Relaxed structures: Ag3Sn with Ga on 1 of 6 Sn sites

The cell and atoms relaxed within their starting symmetry. The learned potential PET-MAD chose the sites of any additives.

The crystal (Ag18GaSn5), relaxed in r2SCAN:
24
Lattice="7.0414 0.0086 -0.0153 3.2441 6.9457 0.0076 0.5522 1.6002 9.0928" pbc="T T T"
Ag 4.546 5.009 0.264
Ag 2.21 3.154 0.54
Ga 6.382 2.898 0.979
Ag 4.18 1.037 1.248
Ag 1.262 0.7 1.754
Sn 9.313 5.75 2.016
Ag 6.387 5.435 2.476
Ag 4.178 3.563 2.727
Ag 8.283 3.284 3.249
Ag 6.083 1.421 3.484
Sn 3.153 1.112 4.006
Ag 4.139 6.17 4.278
Ag 8.322 5.869 4.802
Sn 6.062 3.982 5.061
Ag 3.131 3.692 5.528
Ag 0.891 1.804 5.8
Ag 5.091 1.511 6.333
Ag 6.081 6.561 6.58
Sn 3.15 6.262 7.084
Ag 7.922 4.395 7.362
Ag 5.096 4.089 7.883
Sn 2.829 2.189 8.1
Ag 6.948 1.952 8.599
Ag 7.928 6.926 8.851
